Relaxed surfaces of Lu2YC (R-3m)

Miller indices refer to the conventional cell with roughly a = 3.5 Å, c = 52.5 Å. A slab's termination, or an adsorbate's site, needn't be the most stable one. Unless it was free, the lattice is the bulk crystal's, which may come from another functional.

A (0001) slab (2 C, 4 Lu and 2 Y atoms, net moment 0.4 μB), relaxed in r2SCAN+D4:
8
Lattice="3.5201 0 0 -1.7601 3.0485 0 0 0 29.6305" pbc="T T F"
Lu 0 0 7.697
C 1.76 1.016 8.942
Lu 0 2.032 10.276
Y 1.76 1.016 13.362
Y 0 2.032 16.268
Lu 1.76 1.016 19.354
C 0 2.032 20.689
Lu 0 0 21.934

A (0 1 -1 11) slab (8 C, 16 Lu and 8 Y atoms, net moment 4.7 μB), relaxed in r2SCAN+D4:
32
Lattice="3.5201 0 0 1.7601 20.7612 0 0 0 23.7211" pbc="T T F"
Y 1.76 14.856 7.603
Lu 1.76 11.102 7.805
Lu 1.76 4.142 8.129
C 3.52 9.599 8.112
Lu 1.76 7.957 8.174
Y 3.52 17.898 8.203
Lu 1.76 0.976 8.334
C 3.52 2.607 8.322
Y 3.52 13.21 10.214
Lu 3.52 9.554 10.434
C 1.76 7.911 10.531
Lu 3.52 2.5 10.633
Lu 3.52 6.258 10.637
C 1.76 0.844 10.686
Y 1.76 16.236 10.775
Lu 1.76 19.954 10.773
Lu 1.76 7.862 12.949
Y 1.76 11.58 12.946
C 3.52 6.211 13.035
Lu 1.76 0.796 13.084
Lu 1.76 4.555 13.088
C 1.76 19.905 13.19
Lu 3.52 18.263 13.287
Y 3.52 14.606 13.507
C 1.76 4.448 15.399
Lu 3.52 6.079 15.387
Y 3.52 9.918 15.518
Lu 1.76 19.859 15.547
Lu 3.52 2.913 15.592
C 3.52 18.217 15.609
Lu 1.76 16.714 15.916
Y 1.76 12.96 16.118

A (10-11) slab (8 C, 16 Lu and 8 Y atoms, net moment 6.6 μB), relaxed in r2SCAN+D4:
32
Lattice="3.5201 0 0 -1.7601 17.5247 0 0 0 27.9575" pbc="T T F"
Lu 0 4.191 7.745
Y 1.76 7.21 8.452
C 1.76 3.13 8.824
Lu 0 15.998 9.155
Lu 0 1.764 9.779
Y 1.76 10.337 10.214
C 1.76 14.892 10.192
Lu 1.76 4.39 10.752
Lu 0 13.569 11.192
Y 0 7.566 11.496
C 0 3.11 11.799
Lu 1.76 16.222 12.102
Lu 1.76 1.88 12.863
C 0 14.936 13.155
Y 0 10.542 13.292
Lu 0 4.522 13.735
Lu 1.76 13.71 14.223
Y 1.76 7.689 14.666
C 1.76 3.296 14.803
Lu 0 16.351 15.094
Lu 0 2.01 15.855
C 1.76 15.122 16.158
Y 1.76 10.666 16.461
Lu 1.76 4.663 16.766
Lu 0 13.842 17.206
Y 0 7.895 17.743
C 0 3.34 17.766
Lu 1.76 16.468 18.178
Lu 1.76 2.234 18.802
C 0 15.102 19.134
Y 0 11.022 19.506
Lu 1.76 14.04 20.212

A (0 1 -1 35) slab (16 C, 32 Lu and 16 Y atoms, net moment 7.3 μB), relaxed in r2SCAN+D4 with the first 36 atoms held:
64
Lattice="3.5201 0 0 1.7601 39.636 0 0 0 30.2148" pbc="T T F"
C 3.52 25.536 12.415
Lu 1.76 35.719 12.397
Lu 1.76 1.786 12.479
Y 1.76 15.391 12.51
Y 3.52 7.72 13.032
Lu 3.52 21.325 13.064
Lu 1.76 27.028 13.146
C 3.52 37.211 13.128
Lu 3.52 32.984 13.743
C 1.76 22.8 13.76
Lu 1.76 38.686 13.825
Y 3.52 12.655 13.856
Y 1.76 4.985 14.378
Lu 1.76 18.59 14.409
Lu 3.52 24.292 14.491
C 1.76 34.476 14.474
C 3.52 20.065 15.106
Lu 1.76 30.248 15.088
Y 1.76 9.92 15.201
Lu 3.52 35.951 15.17
Y 3.52 2.249 15.724
Lu 3.52 15.854 15.755
Lu 1.76 21.557 15.837
C 3.52 31.74 15.819
Lu 3.52 27.513 16.434
Y 3.52 7.184 16.547
C 1.76 17.329 16.451
Lu 1.76 33.215 16.516
Lu 1.76 13.119 17.1
Y 3.52 39.15 17.069
Lu 3.52 18.821 17.182
C 1.76 29.005 17.165
C 3.52 14.594 17.797
Lu 1.76 24.777 17.779
Y 1.76 4.449 17.893
Lu 3.52 30.48 17.862
Y 3.52 18.773 7.744
Lu 1.76 4.379 8.507
Y 1.76 15.988 8.959
C 3.52 5.782 9.304
Lu 3.52 1.577 9.719
Y 1.76 20.943 9.792
Lu 1.76 7.235 9.866
Y 3.52 13.203 10.324
C 1.76 3.02 10.411
Y 3.52 18.19 11.132
Lu 3.52 38.461 11.057
Lu 3.52 4.512 11.25
C 3.52 0.291 11.743
Y 1.76 10.458 11.68
Lu 1.76 24.125 11.729
Lu 3.52 10.423 18.41
C 3.52 26.241 18.366
Lu 1.76 16.072 18.51
Lu 1.76 27.671 19.131
Y 3.52 1.694 19.212
C 1.76 11.896 19.173
Lu 1.76 7.687 19.643
Lu 3.52 13.358 19.87
C 3.52 9.168 20.481
Lu 3.52 4.966 21.013
Lu 1.76 10.61 21.182
C 1.76 6.409 21.585
Lu 3.52 7.813 22.384

A (0 1 -1 20) slab (12 C, 24 Lu and 12 Y atoms, net moment 6.6 μB), relaxed in r2SCAN+D4:
48
Lattice="3.5201 0 0 0 26.8165 0 0 0 30.1384" pbc="T T F"
Lu 0 12.494 7.881
C 1.76 14.051 8.28
Lu 0 15.601 8.445
Y 0 19.285 9.269
Lu 1.76 10.107 9.736
C 0 11.681 10.067
Lu 1.76 13.326 10.497
Y 1.76 22.015 10.727
Y 1.76 16.975 11.291
Lu 0 7.78 11.706
C 1.76 9.355 12.006
Lu 1.76 25.586 11.953
C 0 0.373 12.371
Lu 0 10.988 12.374
Lu 1.76 1.895 12.501
Y 0 19.71 12.736
Y 0 14.642 13.356
Lu 1.76 5.473 13.695
Lu 0 23.219 13.807
C 0 7.063 13.983
C 1.76 24.843 14.181
Lu 1.76 8.694 14.335
Lu 0 26.455 14.579
Y 1.76 17.359 14.807
Y 1.76 12.262 15.331
Lu 0 3.166 15.559
Lu 1.76 20.927 15.803
C 1.76 4.779 15.958
C 0 22.559 16.156
Lu 0 6.402 16.332
Lu 1.76 24.148 16.443
Y 0 14.979 16.782
Y 0 9.912 17.402
Lu 1.76 0.91 17.638
C 0 2.432 17.767
Lu 0 18.634 17.764
C 1.76 20.266 18.132
Lu 1.76 4.036 18.185
Lu 0 21.841 18.432
Y 1.76 12.646 18.848
Y 1.76 7.606 19.411
Lu 1.76 16.295 19.642
C 0 17.941 20.072
Lu 1.76 19.515 20.403
Y 0 10.336 20.869
Lu 0 14.02 21.694
C 1.76 15.57 21.858
Lu 0 17.127 22.257

A (0 1 -1 41) slab (18 C, 36 Lu and 18 Y atoms, net moment 11.9 μB), relaxed in r2SCAN+D4 with the first 45 atoms held:
72
Lattice="3.5201 0 0 1.7601 45.1872 0 0 0 30.7265" pbc="T T F"
Lu 1.76 21.516 12.032
Lu 3.52 35.924 12.224
Y 1.76 12.814 12.307
Y 3.52 5.127 12.371
Lu 1.76 41.612 12.646
C 3.52 22.947 12.815
C 1.76 37.37 13.043
Lu 3.52 18.705 13.213
Lu 1.76 33.114 13.405
Y 3.52 10.004 13.487
Y 1.76 2.316 13.551
Lu 1.76 24.393 13.634
Lu 3.52 38.801 13.826
C 1.76 20.136 13.996
C 3.52 34.559 14.223
Lu 1.76 15.895 14.393
Lu 3.52 30.303 14.585
Y 1.76 7.193 14.667
Y 1.76 44.692 14.732
Lu 3.52 21.582 14.814
Lu 1.76 35.991 15.006
C 3.52 17.326 15.176
C 1.76 31.749 15.403
Lu 3.52 13.084 15.573
Y 3.52 4.382 15.848
Lu 1.76 27.492 15.765
Y 3.52 41.881 15.912
Lu 1.76 18.772 15.995
Lu 3.52 33.18 16.187
C 1.76 14.515 16.356
C 3.52 28.938 16.584
Lu 1.76 10.273 16.753
Lu 3.52 24.681 16.945
Y 1.76 1.571 17.028
Y 1.76 39.071 17.092
Lu 3.52 15.961 17.175
Lu 1.76 30.369 17.367
C 3.52 11.704 17.537
C 1.76 26.127 17.764
Lu 3.52 7.462 17.934
Lu 1.76 21.871 18.126
Y 1.76 43.948 18.208
Lu 1.76 13.15 18.355
Lu 3.52 27.558 18.547
C 1.76 8.893 18.717
Y 3.52 16.47 7.77
Y 1.76 13.621 8.82
Y 1.76 18.506 9.948
Lu 3.52 41.611 9.932
Y 3.52 10.777 10.023
C 1.76 42.99 10.805
Lu 1.76 38.732 11.042
Y 3.52 15.663 11.088
Y 1.76 7.948 11.202
Lu 3.52 44.404 11.47
C 3.52 40.155 11.789
C 3.52 23.334 18.987
Lu 1.76 4.702 19.089
Lu 3.52 19.115 19.292
Y 3.52 41.128 19.359
Lu 3.52 10.327 19.516
Lu 1.76 24.746 19.728
C 3.52 6.128 19.942
C 1.76 20.515 19.987
Lu 3.52 1.897 20.153
Lu 1.76 7.541 20.718
Lu 3.52 21.889 20.85
C 1.76 3.323 21.08
Lu 3.52 44.28 21.351
Lu 3.52 4.722 21.87
C 3.52 0.499 22.009
Lu 1.76 1.85 22.897

A (0 1 -1 23) slab (12 C, 24 Lu and 12 Y atoms, net moment 3.6 μB), relaxed in r2SCAN+D4 with the first 26 atoms held:
48
Lattice="3.5201 0 0 1.7601 29.1947 0 0 0 30.4261" pbc="T T F"
Lu 3.52 9.731 12.16
Lu 1.76 24.162 12.786
Lu 1.76 4.111 13.131
C 3.52 25.74 13.198
Y 3.52 18.227 13.336
Y 3.52 13.225 13.436
C 3.52 5.712 13.574
Lu 1.76 27.342 13.642
Lu 1.76 7.291 13.987
Lu 3.52 21.722 14.612
Lu 3.52 1.671 14.957
C 1.76 23.3 15.025
Y 1.76 15.787 15.163
Y 1.76 10.785 15.263
C 1.76 3.272 15.401
Lu 3.52 24.901 15.469
Lu 3.52 4.85 15.814
Lu 1.76 19.281 16.439
Lu 3.52 28.425 16.784
C 3.52 20.859 16.852
Y 3.52 13.346 16.99
Y 3.52 8.344 17.09
C 3.52 0.831 17.228
Lu 1.76 22.461 17.296
Lu 1.76 2.41 17.64
Lu 3.52 16.841 18.266
Lu 3.52 11.548 7.786
C 1.76 13.075 8.313
Lu 3.52 14.6 8.612
Lu 1.76 9.016 9.487
Y 3.52 18.134 9.779
C 3.52 10.567 9.905
Lu 1.76 12.183 10.457
Lu 3.52 6.56 11.308
Y 1.76 20.664 11.473
Y 1.76 15.69 11.59
C 1.76 8.125 11.71
C 1.76 18.447 18.716
Y 1.76 10.881 18.836
Y 1.76 5.907 18.953
Lu 3.52 20.012 19.118
Lu 1.76 14.388 19.969
C 3.52 16.005 20.521
Y 3.52 8.438 20.647
Lu 1.76 17.556 20.939
Lu 3.52 11.972 21.814
C 1.76 13.497 22.113
Lu 3.52 15.024 22.64

A (0 1 -1 38) slab (18 C, 36 Lu and 18 Y atoms, net moment 7.4 μB), relaxed in r2SCAN+D4 with the first 45 atoms held:
72
Lattice="3.5201 0 0 0 42.3929 0 0 0 31.1232" pbc="T T F"
Lu 1.76 0.427 11.941
Y 1.76 14.024 12.404
C 1.76 38.591 12.456
C 0 24.167 12.63
Y 0 6.341 12.682
Lu 1.76 34.346 12.936
Lu 0 19.938 13.145
Lu 0 40.044 13.199
Lu 1.76 25.636 13.408
Y 0 11.248 13.662
C 0 35.814 13.714
Y 1.76 3.565 13.94
C 1.76 21.391 13.888
Lu 0 31.57 14.194
Lu 1.76 17.162 14.403
Lu 1.76 37.267 14.457
Lu 0 22.859 14.666
Y 1.76 8.471 14.92
C 1.76 33.038 14.972
C 0 18.614 15.147
Y 0 0.788 15.199
Lu 1.76 28.793 15.452
Lu 0 14.385 15.662
Lu 0 34.49 15.715
Lu 1.76 20.082 15.925
Y 0 5.694 16.178
C 0 30.261 16.23
C 1.76 15.837 16.405
Y 1.76 40.404 16.457
Lu 0 26.016 16.71
Lu 1.76 11.608 16.92
Lu 1.76 31.713 16.973
Lu 0 17.305 17.183
Y 1.76 2.917 17.436
C 1.76 27.484 17.488
C 0 13.06 17.663
Y 0 37.627 17.715
Lu 1.76 23.239 17.968
Lu 0 8.831 18.178
Lu 0 28.936 18.232
Lu 1.76 14.528 18.441
Y 0 0.14 18.694
C 0 24.707 18.747
C 1.76 10.283 18.921
Lu 0 20.462 19.227
Y 0 17.573 7.772
Y 1.76 14.752 8.899
Lu 0 0.357 9.23
Y 1.76 19.67 9.899
C 1.76 1.753 10.062
Y 0 11.929 10.17
Lu 1.76 39.903 10.424
Lu 0 3.187 10.693
Y 0 16.85 11.107
C 0 41.341 11.119
Y 1.76 9.147 11.412
Lu 0 37.132 11.692
Lu 1.76 22.782 11.902
Lu 1.76 6.099 19.402
Lu 1.76 26.144 19.491
Lu 0 11.737 19.679
C 1.76 21.916 19.866
Y 1.76 39.738 19.927
C 0 7.544 20.214
Lu 0 3.323 20.546
Lu 0 23.313 20.672
Lu 1.76 8.984 20.955
C 1.76 4.774 21.432
Lu 1.76 0.558 21.831
Lu 0 6.194 22.18
C 0 1.98 22.446
Lu 1.76 3.359 23.291

A (1 0 -1 40) slab (18 C, 36 Lu and 18 Y atoms, net moment 11.8 μB), relaxed in r2SCAN+D4 with the first 34 atoms held:
72
Lattice="3.5201 0 0 0 44.252 0 0 0 28.8457" pbc="T T F"
Lu 1.76 43.102 11.986
C 1.76 25.372 12.052
Lu 1.76 23.001 12.421
C 1.76 40.73 12.355
Y 0 15.236 12.471
Lu 1.76 38.344 12.759
Lu 0 30.559 12.854
Y 1.76 9.415 13.142
Lu 0 1.65 13.192
C 0 28.173 13.258
Lu 0 25.801 13.626
C 0 43.531 13.56
Y 1.76 18.036 13.676
Lu 0 41.144 13.964
Lu 1.76 33.359 14.059
Y 0 12.216 14.347
Lu 1.76 4.45 14.397
C 1.76 30.973 14.463
C 1.76 2.079 14.766
Lu 1.76 28.601 14.832
Y 0 20.836 14.881
Lu 1.76 43.944 15.17
Lu 0 36.159 15.264
Lu 0 7.25 15.602
Y 1.76 15.016 15.552
C 0 33.773 15.668
C 0 4.879 15.971
Lu 0 31.402 16.037
Y 1.76 23.636 16.087
Lu 0 2.492 16.375
Lu 1.76 38.96 16.469
Lu 1.76 10.05 16.807
Y 0 17.816 16.757
C 1.76 36.573 16.873
Y 0 3.812 7.728
Lu 0 19.406 8.218
Lu 0 34.765 8.551
Y 1.76 6.638 8.781
Lu 1.76 22.226 9.23
Y 0 0.704 9.537
C 1.76 19.928 9.541
Lu 1.76 37.582 9.567
C 1.76 35.282 9.869
Y 0 9.545 10.077
Lu 0 24.978 10.46
Y 1.76 3.632 10.652
C 0 22.604 10.805
Lu 0 40.36 10.79
C 0 37.953 11.138
Lu 0 20.235 11.222
Y 1.76 12.377 11.294
Lu 0 35.583 11.557
Lu 1.76 27.753 11.677
Y 0 6.537 11.867
C 1.76 7.659 17.216
Lu 1.76 34.206 17.225
Y 0 26.577 17.254
Lu 1.76 5.282 17.557
Lu 0 41.724 17.654
Lu 0 12.806 17.971
Y 1.76 20.731 17.958
C 0 39.356 18.082
C 0 10.449 18.43
Lu 0 36.978 18.432
Lu 0 8.07 18.776
Y 0 23.571 19.021
C 1.76 42.033 19.34
C 1.76 13.147 19.647
Lu 1.76 39.737 19.661
Lu 1.76 10.848 19.992
Lu 0 42.56 20.653
Lu 0 13.717 20.947

A (1 0 -1 10) slab (8 C, 16 Lu and 8 Y atoms, net moment 5.1 μB), relaxed in r2SCAN+D4 with the first 16 atoms held:
32
Lattice="3.5201 0 0 0 20.2322 0 0 0 30.4059" pbc="T T F"
Lu 0 11.719 12.922
Lu 1.76 8.968 13.345
C 1.76 17.123 13.309
Y 0 2.22 13.739
Y 0 5.763 14.031
Lu 1.76 19.248 14.425
C 1.76 11.092 14.461
Lu 0 16.497 14.848
Lu 1.76 13.25 15.558
C 0 18.654 15.945
Lu 0 10.499 15.981
Y 1.76 3.751 16.375
Y 1.76 7.294 16.667
Lu 0 0.546 17.061
C 0 12.624 17.097
Lu 1.76 18.028 17.484
Lu 0 8.449 7.88
C 1.76 8.08 9.264
Lu 1.76 10.182 10.301
Lu 0 7.411 10.832
Y 1.76 0.412 11.194
Y 1.76 4.128 11.399
C 0 9.589 11.81
Lu 0 17.547 11.869
Lu 1.76 12.199 18.537
C 1.76 20.158 18.596
Y 0 5.387 19.007
Y 0 9.102 19.212
Lu 1.76 2.104 19.574
Lu 0 19.565 20.105
C 0 1.435 21.142
Lu 1.76 1.066 22.525

A (1 0 -1 37) slab (16 C, 32 Lu and 16 Y atoms, net moment 9.4 μB), relaxed in r2SCAN+D4 with the first 30 atoms held:
64
Lattice="3.5201 0 0 -1.7601 41.4694 0 0 0 28.2928" pbc="T T F"
C 1.76 19.989 11.843
Y 0 9.844 11.967
Lu 1.76 17.608 12.142
Lu 1.76 37.713 12.292
Y 1.76 4.007 12.468
C 1.76 35.332 12.592
Lu 0 25.15 12.794
Lu 1.76 32.934 12.926
C 0 22.753 13.129
Y 1.76 12.608 13.253
Lu 0 20.372 13.429
Lu 0 40.477 13.578
Y 0 6.771 13.754
C 0 38.095 13.878
Lu 1.76 27.914 14.081
Lu 0 35.698 14.212
C 1.76 25.517 14.415
Y 0 15.372 14.539
Lu 1.76 23.136 14.715
Lu 0 1.771 14.864
Y 1.76 9.535 15.04
C 1.76 40.859 15.164
Lu 0 30.678 15.367
Lu 1.76 38.462 15.498
C 0 28.281 15.701
Y 1.76 18.136 15.825
Lu 0 25.9 16.001
Lu 1.76 4.535 16.15
Y 0 12.299 16.326
C 1.76 2.154 16.45
Lu 0 14.074 7.886
Y 1.76 1.324 8.238
Lu 0 29.481 8.617
Lu 1.76 16.902 8.934
C 1.76 14.593 9.21
Y 0 4.141 9.362
Lu 1.76 32.265 9.718
Y 0 39.687 9.897
C 1.76 29.956 9.951
Lu 0 19.637 10.236
C 0 17.254 10.511
Y 1.76 6.997 10.717
Lu 0 14.882 10.895
Lu 0 35.005 11.015
Y 0 1.111 11.146
C 0 32.585 11.305
Lu 1.76 22.378 11.537
Lu 0 30.207 11.644
Lu 1.76 33.41 16.644
Lu 0 41.221 16.757
C 1.76 31.028 16.983
Y 0 21.033 17.101
Lu 1.76 28.644 17.27
Lu 0 7.252 17.406
Y 1.76 15.182 17.619
C 0 4.882 17.786
Lu 0 2.495 18.043
C 0 33.659 18.337
Lu 0 31.353 18.579
Y 0 17.994 18.755
C 1.76 7.536 19.088
Lu 1.76 5.223 19.362
Lu 1.76 34.131 19.673
Lu 0 8.037 20.42

A (1 0 -1 22) slab (12 C, 24 Lu and 12 Y atoms, net moment 9 μB), relaxed in r2SCAN+D4 with the first 28 atoms held:
48
Lattice="3.5201 0 0 0 28.3877 0 0 0 30.8591" pbc="T T F"
Lu 0 21.011 11.924
C 0 0.185 12.154
Lu 0 2.572 12.401
Y 0 7.693 12.452
Y 1.76 13.492 13.286
Lu 1.76 18.614 13.338
C 1.76 21.001 13.585
Lu 1.76 0.175 13.815
Lu 1.76 23.411 13.802
C 1.76 2.586 14.032
Lu 1.76 4.973 14.28
Y 1.76 10.094 14.331
Y 0 15.893 15.165
Lu 0 21.014 15.216
C 0 23.401 15.464
Lu 0 2.576 15.694
Lu 0 25.812 15.681
C 0 4.986 15.911
Lu 0 7.373 16.159
Y 0 12.495 16.21
Y 1.76 18.294 17.044
Lu 1.76 23.415 17.095
C 1.76 25.802 17.343
Lu 1.76 4.976 17.573
Lu 1.76 28.213 17.56
C 1.76 7.387 17.79
Lu 1.76 9.774 18.037
Y 1.76 14.895 18.089
Y 0 6.004 7.747
Lu 0 16.146 8.401
Y 0 2.649 8.826
Y 1.76 8.532 9.441
C 1.76 16.335 9.817
Lu 1.76 18.648 10.05
Y 1.76 5.2 10.555
Lu 1.76 0.031 10.684
Y 0 11.042 11.349
Lu 0 16.235 11.511
C 0 18.629 11.675
Lu 0 25.767 18.964
C 0 28.069 19.262
Lu 0 7.359 19.427
C 0 9.746 19.698
Lu 0 12.123 19.805
Lu 1.76 28.225 20.677
Lu 1.76 9.758 21.314
C 1.76 12.094 21.504
Lu 0 12.272 22.922

A (02-21) slab (14 C, 28 Lu and 14 Y atoms, net moment 1 μB), relaxed in r2SCAN+D4:
56
Lattice="3.5201 0 0 -1.7601 35.0053 0 0 0 27.2466" pbc="T T F"
Lu 0 4.133 7.695
Y 1.76 7.082 8.635
C 1.76 2.996 8.691
Lu 0 33.331 8.674
Lu 1.76 21.708 9.308
Y 1.76 27.632 9.415
Lu 0 1.558 9.545
C 1.76 32.147 9.621
Lu 0 15.905 10.164
C 0 20.561 10.264
Y 0 24.713 10.358
Lu 0 30.754 10.515
Lu 1.76 4.097 10.715
Y 1.76 10.103 10.664
C 1.76 14.691 11.073
Lu 1.76 19.095 11.091
Lu 1.76 33.323 11.631
C 0 2.747 11.658
Y 0 7.216 11.674
Lu 0 13.264 11.906
Lu 0 21.609 12.328
Y 0 27.562 12.447
Lu 1.76 1.432 12.624
C 0 31.958 12.578
Lu 1.76 15.79 13.116
C 1.76 20.232 13.222
Y 1.76 24.638 13.504
Lu 1.76 30.652 13.549
Lu 0 3.999 13.698
Y 0 10.014 13.742
C 0 14.419 14.025
Lu 0 18.862 14.13
Lu 0 33.219 14.623
C 1.76 2.694 14.669
Y 1.76 7.089 14.799
Lu 1.76 13.042 14.918
Lu 1.76 21.387 15.341
Lu 0 1.328 15.616
Y 1.76 27.436 15.573
C 1.76 31.904 15.588
Lu 0 15.556 16.156
C 0 19.96 16.173
Lu 0 30.554 16.531
Y 0 24.548 16.582
Lu 1.76 3.897 16.732
Y 1.76 9.939 16.888
C 1.76 14.091 16.983
Lu 1.76 18.746 17.083
C 0 2.505 17.625
Lu 1.76 33.093 17.702
Y 0 7.019 17.831
Lu 0 12.943 17.938
Lu 1.76 1.32 18.573
Y 0 27.569 18.612
C 0 31.655 18.555
Lu 1.76 30.518 19.552

A (10-17) slab (12 C, 24 Lu and 12 Y atoms, net moment 5.2 μB), relaxed in r2SCAN+D4:
48
Lattice="3.5201 0 0 -1.7601 18.886 0 0 0 34.8175" pbc="T T F"
Lu 1.76 12.757 8.267
C 0 12.08 9.527
Y 0 4.022 9.601
Lu 1.76 0.899 9.663
Y 0 7.597 10.564
Lu 1.76 11.041 10.884
C 0 0.112 10.965
Lu 0 13.871 11.059
Lu 0 17.888 12.211
Y 1.76 5.143 12.426
C 1.76 12.919 12.367
Lu 0 1.806 12.526
Y 1.76 8.562 13.481
C 1.76 0.821 13.85
Lu 0 12.002 13.752
Lu 1.76 14.818 13.906
C 0 13.859 15.244
Lu 1.76 18.758 15.175
Lu 1.76 2.684 15.357
Y 0 6.081 15.39
Y 0 9.537 16.472
Lu 1.76 12.953 16.607
C 0 1.772 16.702
Lu 0 15.754 16.756
Lu 1.76 0.835 18.062
C 1.76 14.818 18.116
Lu 0 3.636 18.21
Y 1.76 7.052 18.346
Y 1.76 10.508 19.427
Lu 0 13.906 19.46
C 1.76 2.73 19.573
Lu 1.76 16.717 19.642
Lu 0 1.771 20.912
C 0 15.769 20.968
Lu 1.76 4.588 21.066
Y 0 8.028 21.337
Lu 1.76 14.784 22.292
Y 0 11.447 22.391
C 0 3.67 22.451
Lu 0 17.588 22.606
Lu 1.76 2.718 23.759
Lu 0 5.548 23.933
C 1.76 16.478 23.852
Y 1.76 8.992 24.254
Y 1.76 12.567 25.216
Lu 0 15.691 25.155
C 1.76 4.509 25.29
Lu 0 3.833 26.551

A (02-21) slab (14 C, 28 Lu and 14 Y atoms, net moment 6 μB), relaxed in r2SCAN+D4:
56
Lattice="3.5201 0 0 -1.7601 35.3575 0 0 0 27.0584" pbc="T T F"
Lu 0 4.872 7.172
Y 1.76 7.872 7.925
C 1.76 3.767 8.212
Lu 0 22.636 8.698
Lu 0 16.633 8.946
Lu 0 2.399 9.16
Y 1.76 25.604 9.547
C 1.76 21.523 9.72
Y 1.76 10.953 9.822
C 1.76 15.533 9.893
Lu 1.76 4.992 10.175
Lu 0 34.47 10.398
Lu 0 20.118 10.602
Lu 0 14.153 10.891
Y 0 8.145 10.976
C 0 3.682 11.164
Y 1.76 28.624 11.361
C 1.76 33.324 11.421
Lu 1.76 22.674 11.727
Lu 1.76 16.796 11.878
Lu 1.76 2.38 12.183
Lu 0 31.966 12.331
Y 0 25.804 12.643
C 0 21.362 12.675
Y 0 11.063 12.908
C 0 15.465 12.868
Lu 0 5.002 13.149
Lu 1.76 34.55 13.4
Lu 1.76 20.019 13.658
Lu 1.76 14.21 13.91
Y 1.76 8.149 14.15
C 1.76 3.747 14.191
Y 0 28.765 14.415
C 0 33.208 14.383
Lu 0 22.603 14.727
Lu 0 16.832 14.875
Lu 0 2.416 15.181
Lu 1.76 31.895 15.331
C 1.76 21.246 15.637
Y 1.76 25.945 15.697
C 1.76 15.53 15.894
Y 1.76 11.067 16.083
Lu 1.76 5.059 16.168
Lu 0 34.452 16.456
Lu 0 20.099 16.66
Lu 0 14.22 16.884
C 0 3.678 17.165
Y 0 8.259 17.236
C 1.76 33.047 17.338
Y 1.76 28.965 17.511
Lu 1.76 16.813 17.898
Lu 1.76 2.579 18.112
Lu 0 31.934 18.36
C 0 15.445 18.847
Y 0 11.34 19.133
Lu 1.76 14.34 19.887

A (20-25) slab (16 C, 32 Lu and 16 Y atoms, net moment 6.6 μB), relaxed in r2SCAN+D4:
64
Lattice="3.5201 0 0 -1.7601 36.7326 0 0 0 29.8246" pbc="T T F"
Lu 0 32.401 8.599
Lu 0 20.712 8.752
Y 1.76 23.798 9.094
C 1.76 31.629 9.798
Lu 0 14.795 9.935
C 1.76 19.781 9.941
Lu 0 2.544 10.047
Y 1.76 5.674 10.325
Y 1.76 27.157 10.452
C 1.76 13.84 11.037
Lu 0 18.531 11.049
Lu 0 30.486 11.079
C 1.76 1.617 11.244
Lu 1.76 33.289 11.463
Y 1.76 9.079 11.637
Lu 1.76 21.267 11.708
Y 0 24.571 12.074
Lu 0 12.627 12.216
Lu 0 0.382 12.376
C 0 32.243 12.702
Lu 1.76 15.415 12.791
C 0 20.121 12.89
Lu 1.76 3.126 12.981
Y 0 6.47 13.264
Y 0 27.792 13.474
C 0 14.241 13.975
Lu 1.76 31.175 13.971
Lu 1.76 18.998 14.072
C 0 1.991 14.188
Lu 0 33.97 14.411
Y 0 9.778 14.615
Lu 0 21.745 14.641
Lu 1.76 13.133 15.183
Y 1.76 25.099 15.21
Lu 1.76 0.908 15.413
C 1.76 32.886 15.637
Lu 0 15.879 15.753
C 1.76 20.636 15.849
Lu 0 3.702 15.854
Y 1.76 7.086 16.35
Y 1.76 28.408 16.561
Lu 0 31.752 16.844
C 1.76 14.756 16.935
Lu 0 19.462 17.034
C 1.76 2.634 17.123
Lu 1.76 34.495 17.448
Lu 1.76 22.25 17.609
Y 1.76 10.306 17.751
Lu 0 13.61 18.117
Y 0 25.798 18.188
Lu 0 1.588 18.362
C 0 33.26 18.58
Lu 1.76 4.392 18.746
Lu 1.76 16.346 18.776
C 0 21.037 18.787
Y 0 7.721 19.372
Y 0 29.203 19.5
Lu 1.76 32.333 19.777
C 0 15.097 19.883
Lu 1.76 20.082 19.889
C 0 3.248 20.027
Y 0 11.08 20.731
Lu 1.76 14.166 21.073
Lu 1.76 2.476 21.226

A (01-12) slab (8 C, 16 Lu and 8 Y atoms, net moment 1.9 μB), relaxed in r2SCAN+D4:
32
Lattice="3.5201 0 0 0 17.6129 0 0 0 26.4495" pbc="T T F"
Lu 0 4.164 7.74
Lu 1.76 15.903 8.166
Y 0 10.15 8.307
C 1.76 2.943 8.599
Y 1.76 7.142 8.937
C 0 14.633 8.993
Lu 0 1.422 9.326
Lu 1.76 13.156 9.741
Lu 1.76 3.853 10.727
Lu 0 15.603 11.109
Y 1.76 9.81 11.305
C 0 2.412 11.529
C 1.76 14.148 11.92
Y 0 6.825 12.03
Lu 1.76 1.004 12.374
Lu 0 12.754 12.759
Lu 0 3.452 13.691
Lu 1.76 15.201 14.076
Y 0 9.38 14.419
C 1.76 2.058 14.53
C 0 13.794 14.921
Y 1.76 6.396 15.144
Lu 0 0.603 15.34
Lu 1.76 12.353 15.722
Lu 1.76 3.05 16.709
Lu 0 14.784 17.123
C 0 1.572 17.457
Y 1.76 9.064 17.513
C 1.76 13.263 17.851
Y 0 6.055 18.142
Lu 1.76 0.303 18.283
Lu 0 12.042 18.71
